Relaxed point defects in FeGe (C2/m)

Each is one defect in a periodic cell, named by the atoms that it adds and removes. Nearby atoms may have rearranged, and its site needn't be the most stable one. Unless it was free, the lattice is the bulk crystal's, which may come from another functional.

Ga in place of one Fe atom (Fe31GaGe32, net moment 69.3 μB), relaxed in r2SCAN:
64
Lattice="1.2186 8.0561 -4.7943 1.2186 -8.0561 -4.7943 -12.973 0 4.8262" pbc="T T T"
Fe -0.767 0.003 -6.538
Ge -5.07 0.002 -6.174
Ge 0.688 -2.067 -6.132
Ge 0.688 2.072 -6.131
Ge -2.27 -2.016 -5.464
Ge -8.113 0.001 -5.467
Ge -2.27 2.021 -5.463
Fe -4.655 -2.01 -4.778
Fe 1.191 0.002 -4.833
Fe -4.655 2.015 -4.778
Fe -10.501 0.002 -4.724
Ge -1.183 -4.019 -4.095
Ge -7.04 -2.016 -4.089
Ge -1.195 0.002 -4.085
Ge -7.04 2.02 -4.09
Ge -1.183 4.023 -4.095
Ge -4.231 -4.022 -3.379
Ge -9.997 -2.067 -3.424
Ge -4.239 0.002 -3.381
Ge -9.998 2.072 -3.424
Ge -4.23 4.026 -3.379
Fe -2.709 -6.033 -2.997
Fe -8.566 -4.06 -2.986
Fe -2.718 -1.996 -3.004
Fe -8.543 0.003 -3.015
Fe -2.719 2 -3.003
Fe -8.565 4.065 -2.986
Fe -2.708 6.039 -2.997
Fe -5.255 -6.04 -2.38
Fe -11.14 -3.977 -2.364
Fe -5.272 -2.012 -2.38
Ga -11.14 0.003 -2.365
Fe -5.272 2.016 -2.38
Fe -11.14 3.982 -2.364
Fe -5.255 6.044 -2.38
Fe -7.811 -6.056 -1.754
Fe -1.963 -3.991 -1.772
Fe -7.819 -2.019 -1.761
Fe -1.914 0.002 -1.76
Fe -7.818 2.024 -1.762
Fe -1.963 3.995 -1.772
Fe -7.811 6.06 -1.754
Ge -6.297 -4.03 -1.381
Ge -0.415 -2.017 -1.395
Ge -6.286 0.002 -1.375
Ge -0.416 2.021 -1.396
Ge -6.296 4.034 -1.381
Ge -9.345 -4.032 -0.663
Ge -3.484 -2.039 -0.681
Ge -3.484 2.043 -0.68
Ge -9.344 4.035 -0.663
Ge -9.27 0.002 -0.622
Fe -11.751 -4.026 0.032
Fe -5.873 -2.019 0.018
Fe -5.873 2.023 0.018
Fe -11.75 4.03 0.033
Ge -8.263 -2.039 0.716
Ge -2.478 0.002 0.657
Ge -8.263 2.042 0.716
Ge -11.332 -2.017 1.427
Ge -5.461 0.002 1.409
Ge -11.331 2.021 1.428
Fe -9.832 0.002 1.795
Fe -12.358 0.002 2.431

Ga in place of one Ge atom (Fe32GaGe31, net moment 72.4 μB), relaxed in r2SCAN:
64
Lattice="1.2186 8.0561 -4.7943 1.2186 -8.0561 -4.7943 -12.973 0 4.8262" pbc="T T T"
Fe -0.712 0.001 -6.563
Ge 0.798 -2.013 -6.192
Ge -5.075 0.002 -6.167
Ge 0.797 2.017 -6.193
Ge -2.249 -2.006 -5.47
Ge -8.126 0.003 -5.467
Ge -2.249 2.01 -5.47
Fe -4.651 -2.007 -4.771
Fe -10.53 0.002 -4.761
Fe -4.652 2.012 -4.772
Ge -1.182 -4.028 -4.102
Ge -7.058 -1.999 -4.077
Ge -1.182 0.002 -4.1
Ge -7.058 2.004 -4.077
Ge -1.182 4.032 -4.102
Ge -4.22 -4.024 -3.369
Ge -10.101 -2.015 -3.361
Ge -10.1 2.02 -3.36
Ge -4.22 4.027 -3.369
Ge -4.249 0.002 -3.339
Fe -2.717 -6.043 -3.006
Fe -8.598 -4.037 -2.99
Fe -2.716 -2.011 -3.006
Fe -8.6 0.003 -3.008
Fe -2.716 2.015 -3.006
Fe -8.598 4.042 -2.99
Fe -2.717 6.047 -3.006
Fe -5.261 -6.046 -2.376
Fe -11.14 -4.029 -2.365
Fe -5.273 -2.027 -2.378
Fe -11.14 0.002 -2.364
Fe 0.61 0.002 -2.399
Fe -5.273 2.032 -2.378
Fe -5.261 6.051 -2.376
Fe -7.81 -6.046 -1.755
Fe -1.932 -4.027 -1.771
Fe -7.815 -2.031 -1.752
Fe -1.928 0.002 -1.77
Fe -7.815 2.036 -1.752
Fe -1.932 4.03 -1.77
Fe -7.81 6.052 -1.755
Ge -6.306 -4.037 -1.382
Ge -0.424 -2.012 -1.397
Ga -6.312 0.003 -1.368
Ge -0.425 2.016 -1.398
Ge -6.306 4.042 -1.381
Ge -9.344 -4.032 -0.657
Ge -3.479 -2.004 -0.679
Ge -9.319 0.003 -0.672
Ge -3.48 2.008 -0.679
Ge -9.345 4.037 -0.657
Fe -11.751 -4.027 0.032
Fe -5.869 -2.041 0.026
Fe -11.742 0.002 0.032
Fe -5.869 2.046 0.025
Fe -11.751 4.03 0.031
Ge -8.27 -2.008 0.708
Ge -2.403 0.002 0.694
Ge -8.27 2.013 0.708
Ge -11.323 -2.011 1.427
Ge -5.465 0.002 1.367
Ge -11.323 2.016 1.427
Fe -9.813 0.003 1.794
Fe -12.359 -4.023 2.43

Al in place of one Fe atom (AlFe31Ge32, net moment 69.1 μB), relaxed in r2SCAN:
64
Lattice="1.2186 8.0561 -4.7943 1.2186 -8.0561 -4.7943 -12.973 0 4.8262" pbc="T T T"
Fe -0.743 0.002 -6.545
Ge -5.074 0.002 -6.176
Ge 0.717 -2.057 -6.139
Ge 0.718 2.061 -6.139
Ge -2.263 -2.01 -5.467
Ge -8.126 0.002 -5.461
Ge -2.263 2.015 -5.467
Fe -4.655 -2.01 -4.777
Fe 1.213 0.002 -4.819
Fe -4.655 2.014 -4.777
Fe -10.523 0.002 -4.737
Ge -1.185 -4.02 -4.097
Ge -7.046 -2.011 -4.086
Ge -1.181 0.002 -4.09
Ge -7.046 2.015 -4.086
Ge -1.186 4.024 -4.097
Ge -4.23 -4.023 -3.378
Ge -10.025 -2.057 -3.415
Ge -4.236 0.002 -3.378
Ge -10.026 2.061 -3.414
Ge -4.23 4.028 -3.378
Fe -2.707 -6.035 -2.998
Fe -8.574 -4.052 -2.991
Fe -2.717 -2.001 -3.007
Fe -8.568 0.002 -3.007
Fe -2.718 2.006 -3.007
Fe -8.575 4.056 -2.991
Fe -2.707 6.039 -2.998
Fe -5.257 -6.039 -2.381
Fe -11.141 -3.99 -2.364
Fe -5.271 -2.012 -2.379
Al -11.141 0.001 -2.364
Fe -5.271 2.016 -2.379
Fe -11.141 3.995 -2.364
Fe -5.257 6.044 -2.381
Fe -7.811 -6.05 -1.752
Fe -1.953 -4 -1.769
Fe -7.821 -2.018 -1.76
Fe -1.922 0.002 -1.773
Fe -7.821 2.022 -1.76
Fe -1.953 4.004 -1.769
Fe -7.811 6.055 -1.752
Ge -6.297 -4.028 -1.381
Ge -0.418 -2.012 -1.394
Ge -6.294 0.002 -1.378
Ge -0.418 2.017 -1.394
Ge -6.297 4.033 -1.382
Ge -9.342 -4.032 -0.663
Ge -3.481 -2.029 -0.68
Ge -3.481 2.034 -0.68
Ge -9.342 4.036 -0.663
Ge -9.296 0.002 -0.619
Fe -11.75 -4.026 0.033
Fe -5.874 -2.018 0.017
Fe -5.874 2.022 0.017
Fe -11.75 4.031 0.033
Ge -8.266 -2.029 0.715
Ge -2.452 0.003 0.654
Ge -8.266 2.034 0.715
Ge -11.329 -2.013 1.428
Ge -5.454 0.002 1.411
Ge -11.329 2.017 1.428
Fe -9.825 0.002 1.808
Fe -12.357 0.002 2.431

Al in place of one Ge atom (AlFe32Ge31, net moment 72.2 μB), relaxed in r2SCAN:
64
Lattice="1.2186 8.0561 -4.7943 1.2186 -8.0561 -4.7943 -12.973 0 4.8262" pbc="T T T"
Fe -0.709 0.002 -6.56
Ge 0.8 -2.014 -6.192
Ge -5.074 0.002 -6.164
Ge 0.799 2.017 -6.192
Ge -2.247 -2.003 -5.469
Ge -8.126 0.003 -5.468
Ge -2.247 2.007 -5.469
Fe -4.649 -2.004 -4.768
Fe -10.527 0.002 -4.759
Fe -4.648 2.009 -4.768
Ge -1.183 -4.03 -4.105
Ge -7.055 -1.992 -4.072
Ge -1.183 0.002 -4.097
Ge -7.054 1.998 -4.072
Ge -1.183 4.034 -4.105
Ge -4.216 -4.025 -3.366
Ge -10.096 -2.015 -3.36
Ge -10.096 2.02 -3.36
Ge -4.216 4.029 -3.366
Ge -4.275 0.002 -3.304
Fe -2.716 -6.047 -3.004
Fe -8.6 -4.044 -2.991
Fe -2.715 -2.008 -3.007
Fe -8.592 0.002 -3.007
Fe -2.715 2.012 -3.007
Fe -8.6 4.049 -2.992
Fe -2.716 6.051 -3.005
Fe -5.255 -6.054 -2.375
Fe -5.281 -2.04 -2.374
Fe -11.134 0.002 -2.361
Fe -5.281 2.044 -2.373
Fe -5.255 6.058 -2.375
Fe -7.808 -6.05 -1.755
Fe -1.932 -4.03 -1.772
Fe -7.816 -2.041 -1.754
Fe -1.927 0.002 -1.769
Fe -7.816 2.045 -1.755
Fe -1.932 4.033 -1.772
Fe -7.808 6.055 -1.755
Ge -6.306 -4.049 -1.381
Ge -0.426 -2.012 -1.397
Al -6.326 0.002 -1.366
Ge -0.427 2.016 -1.398
Ge -6.305 4.054 -1.381
Ge -9.344 -4.036 -0.657
Ge -3.487 -1.998 -0.682
Ge -9.305 0.003 -0.674
Ge -3.487 2.002 -0.682
Ge -9.345 4.04 -0.656
Fe -11.751 -4.028 0.031
Fe -5.871 -2.054 0.02
Fe -11.737 0.002 0.033
Fe -5.872 2.059 0.02
Fe -11.751 4.032 0.031
Ge -8.264 -2.009 0.706
Ge -2.403 0.003 0.695
Ge -8.264 2.014 0.706
Ge -5.481 0.002 1.322
Ge -11.325 -2.011 1.426
Ge -11.326 2.016 1.426
Fe -9.811 0.003 1.79
Fe -12.36 -4.023 2.428
Fe -12.362 0.002 2.429
Fe -12.36 4.028 2.428

Re in place of one Fe atom (Fe31Ge32Re, net moment 70.5 μB), relaxed in r2SCAN:
64
Lattice="1.2186 8.0561 -4.7943 1.2186 -8.0561 -4.7943 -12.973 0 4.8262" pbc="T T T"
Fe 1.772 0.002 -7.204
Fe -0.709 0.002 -6.565
Ge 0.799 -2.021 -6.183
Ge -5.072 0.002 -6.166
Ge 0.799 2.025 -6.183
Ge -2.247 -2.006 -5.464
Ge -8.148 0.002 -5.529
Ge -2.246 2.01 -5.463
Fe -4.653 -2.003 -4.772
Fe 1.211 0.002 -4.785
Fe -4.653 2.007 -4.772
Ge -1.18 -4.019 -4.097
Ge -7.05 -1.991 -4.07
Ge -1.199 0.002 -4.11
Ge -7.05 1.995 -4.07
Ge -1.18 4.024 -4.097
Ge -4.223 -4.03 -3.384
Ge -10.131 -2.016 -3.375
Ge -4.222 0.002 -3.363
Ge -10.131 2.02 -3.375
Ge -4.223 4.035 -3.384
Fe -2.717 -6.038 -3.004
Fe -8.594 -4.059 -2.975
Fe -2.712 -2.021 -3.003
Re -8.556 0.002 -3.016
Fe -2.713 2.025 -3.003
Fe -8.594 4.064 -2.975
Fe -2.717 6.042 -3.004
Fe -5.245 -6.049 -2.374
Fe -11.13 -4.021 -2.364
Fe -5.241 -2.031 -2.374
Fe 0.583 0.002 -2.419
Fe -5.241 2.035 -2.374
Fe -11.13 4.025 -2.364
Fe -5.245 6.054 -2.374
Fe -1.933 -4.031 -1.769
Fe -1.952 0.002 -1.773
Fe -1.933 4.035 -1.769
Fe -7.804 -6.058 -1.744
Fe -7.778 -2.103 -1.707
Fe -7.778 2.108 -1.707
Fe -7.804 6.063 -1.744
Ge -6.267 -4.047 -1.375
Ge -0.437 -2.022 -1.419
Ge -6.318 0.002 -1.444
Ge -0.437 2.026 -1.419
Ge -6.267 4.052 -1.375
Ge -3.463 -2.022 -0.671
Ge -3.463 2.027 -0.671
Ge -9.35 -4.058 -0.644
Ge -9.378 0.002 -0.649
Ge -9.35 4.062 -0.645
Fe -11.751 -4.032 0.033
Fe -5.869 -2.005 0.017
Fe -0.041 0.002 -0.038
Fe -5.869 2.01 0.017
Fe -11.751 4.036 0.033
Ge -8.273 -2.019 0.734
Ge -2.431 0.002 0.68
Ge -8.273 2.022 0.734
Ge -11.342 -2.011 1.425
Ge -5.447 0.002 1.412
Ge -11.342 2.016 1.424
Fe -9.806 0.003 1.788

Re in place of one Ge atom (Fe32Ge31Re, net moment 72.7 μB), relaxed in r2SCAN:
64
Lattice="1.2186 8.0561 -4.7943 1.2186 -8.0561 -4.7943 -12.973 0 4.8262" pbc="T T T"
Fe 1.818 -4.034 -7.182
Fe 1.818 4.034 -7.182
Fe -0.734 0 -6.565
Ge 0.805 -2.012 -6.174
Ge -5.06 0 -6.161
Ge 0.805 2.012 -6.174
Ge -2.259 -2.02 -5.476
Ge -8.102 0 -5.528
Ge -2.259 2.02 -5.476
Fe 1.213 -4.05 -4.783
Fe -4.647 -2.023 -4.774
Fe -4.647 2.023 -4.774
Fe 1.213 4.05 -4.783
Fe -10.494 0 -4.709
Ge -1.197 -4.035 -4.096
Ge -7.049 -2.04 -4.105
Ge -1.197 0 -4.1
Ge -7.049 2.04 -4.105
Ge -1.197 4.035 -4.096
Ge -4.243 -4.025 -3.373
Ge -4.235 0 -3.397
Ge -4.243 4.025 -3.373
Ge -10.062 -1.984 -3.247
Fe -8.503 0 -3.158
Ge -10.062 1.984 -3.247
Fe -2.735 -6.032 -3.006
Fe -8.613 -4.06 -2.999
Fe -2.727 -2.01 -3.007
Fe -2.727 2.01 -3.007
Fe -8.613 4.06 -2.999
Fe -2.735 6.032 -3.006
Fe -5.303 -6.033 -2.396
Fe -5.274 -1.979 -2.381
Fe 0.588 0 -2.405
Fe -5.274 1.979 -2.381
Fe -5.303 6.033 -2.396
Fe -11.134 0 -2.301
Fe -7.789 -6.041 -1.759
Fe -1.936 -4.019 -1.762
Fe -7.828 -2.063 -1.779
Fe -1.955 0 -1.758
Fe -7.828 2.063 -1.779
Fe -1.936 4.019 -1.762
Fe -7.789 6.041 -1.759
Ge -6.295 -4.017 -1.394
Ge -0.422 -1.997 -1.381
Ge -0.422 1.997 -1.381
Ge -6.295 4.017 -1.394
Ge -6.471 0 -1.349
Re -9.193 0 -0.766
Ge -9.338 -4.031 -0.656
Ge -3.474 -1.989 -0.672
Ge -3.474 1.989 -0.672
Ge -9.338 4.031 -0.656
Fe -5.891 -2.011 0.011
Fe -5.891 2.011 0.011
Fe -11.748 0 0.052
Ge -8.345 -1.899 0.667
Ge -2.373 0 0.723
Ge -8.345 1.899 0.667
Ge -11.337 -2.013 1.426
Ge -5.445 0 1.438
Ge -11.337 2.013 1.426
Fe -9.818 0 1.772

P in place of one Fe atom (Fe31Ge32P, net moment 68 μB), relaxed in r2SCAN:
64
Lattice="1.2186 8.0561 -4.7943 1.2186 -8.0561 -4.7943 -12.973 0 4.8262" pbc="T T T"
Fe -0.759 0 -6.539
Ge 0.791 -1.97 -6.262
Ge 0.791 1.97 -6.262
Ge -5.113 0 -6.209
Ge -2.259 -1.995 -5.485
Ge -2.259 1.995 -5.485
Ge -8.126 0 -5.337
Fe 1.2 -3.973 -4.83
Fe -4.644 -2.018 -4.795
Fe -10.515 0 -4.75
Fe 1.159 0 -4.814
Fe -4.644 2.018 -4.795
Fe 1.2 3.973 -4.83
Ge -1.201 -4.006 -4.127
Ge -7.039 -2.097 -4.131
Ge -1.188 0 -4.068
Ge -7.039 2.097 -4.131
Ge -1.201 4.006 -4.127
Ge -10.23 -2.072 -3.454
Ge -10.23 2.072 -3.454
Ge -4.214 -4.021 -3.373
Ge -4.229 0 -3.41
Ge -4.214 4.021 -3.373
Fe -8.621 -3.975 -3.052
Fe -8.621 3.975 -3.052
Fe -2.714 -6.047 -3.011
Fe -2.72 -2.001 -3.012
Fe -2.72 2.001 -3.012
Fe -2.714 6.047 -3.011
P -8.688 0 -2.578
Fe -5.274 -6.031 -2.39
Fe 0.574 -4.009 -2.418
Fe -5.271 -1.998 -2.395
Fe -10.984 0 -2.378
Fe -5.271 1.998 -2.395
Fe 0.574 4.009 -2.418
Fe -5.274 6.031 -2.39
Fe -7.81 -5.997 -1.769
Fe -1.945 -4.039 -1.791
Fe -7.753 -1.969 -1.8
Fe -1.958 0 -1.768
Fe -7.753 1.969 -1.8
Fe -1.945 4.039 -1.791
Fe -7.81 5.997 -1.769
Ge -6.267 -4.013 -1.382
Ge -0.444 -2.008 -1.41
Ge -0.444 2.008 -1.41
Ge -6.267 4.013 -1.382
Ge -6.148 0 -1.3
Ge -9.353 -3.977 -0.721
Ge -3.461 -2.001 -0.678
Ge -3.461 2.001 -0.678
Ge -9.353 3.977 -0.721
Ge -9.439 0 -0.407
Fe -5.852 -2.03 0.027
Fe -5.852 2.03 0.027
Ge -8.263 -2.061 0.69
Ge -2.357 0 0.749
Ge -8.263 2.061 0.69
Ge -11.324 -1.995 1.446
Ge -5.451 0 1.435
Ge -11.324 1.995 1.446
Fe -9.851 0 1.927
Fe -12.334 0 2.47

P in place of one Ge atom (Fe32Ge31P, net moment 72.3 μB), relaxed in r2SCAN:
64
Lattice="1.2186 8.0561 -4.7943 1.2186 -8.0561 -4.7943 -12.973 0 4.8262" pbc="T T T"
Fe -0.716 0.002 -6.565
Ge 0.796 -2.011 -6.19
Ge -5.09 0.002 -6.184
Ge 0.796 2.015 -6.19
Ge -2.249 -2.026 -5.469
Ge -2.25 2.03 -5.469
Ge -8.13 0.002 -5.445
Fe -4.656 -2.023 -4.78
Fe 1.217 0.002 -4.792
Fe -4.657 2.027 -4.78
Ge -1.181 -4.032 -4.096
Ge -7.06 -2.023 -4.094
Ge -1.18 0.002 -4.102
Ge -7.061 2.027 -4.094
Ge -1.181 4.036 -4.096
Ge -4.249 -4.023 -3.384
Ge -10.109 -2.006 -3.368
Ge -4.194 0.002 -3.442
Ge -10.109 2.01 -3.368
Ge -4.249 4.027 -3.384
Fe -2.722 -6.032 -3.008
Fe -8.584 -4.003 -2.984
Fe -2.722 -2.014 -3.006
Fe -8.577 0.002 -2.974
Fe -2.721 2.019 -3.006
Fe -8.584 4.007 -2.984
Fe -2.722 6.037 -3.007
Fe -5.269 -6.026 -2.385
Fe -11.135 -4.022 -2.363
Fe -5.279 -1.938 -2.37
Fe -11.136 0.002 -2.365
Fe -5.28 1.942 -2.37
Fe -11.135 4.026 -2.363
Fe -5.268 6.03 -2.385
Fe -7.806 -6.028 -1.753
Fe -1.935 -4.024 -1.77
Fe -1.945 0.002 -1.77
Fe -1.935 4.029 -1.77
Fe -7.807 6.032 -1.753
Fe -7.791 -1.967 -1.747
Fe -7.79 1.971 -1.747
Ge -6.288 -3.994 -1.38
Ge -0.422 -2.012 -1.399
P -6.302 0.002 -1.403
Ge -0.422 2.017 -1.399
Ge -6.288 3.998 -1.38
Ge -9.345 -4.015 -0.658
Ge -3.466 -2.009 -0.677
Ge -9.367 0.002 -0.65
Ge -3.466 2.013 -0.677
Ge -9.345 4.02 -0.659
Fe -11.749 -4.027 0.034
Fe -5.887 -1.929 -0.003
Fe 0.001 0.002 -0.001
Fe -5.887 1.933 -0.003
Fe -11.749 4.031 0.035
Ge -8.288 -2.008 0.716
Ge -2.394 0.002 0.698
Ge -8.288 2.012 0.715
Ge -11.322 -2.015 1.435
Ge -11.322 2.019 1.435
Ge -5.414 0.002 1.493
Fe -9.815 0.002 1.815
Fe -12.359 0.002 2.43
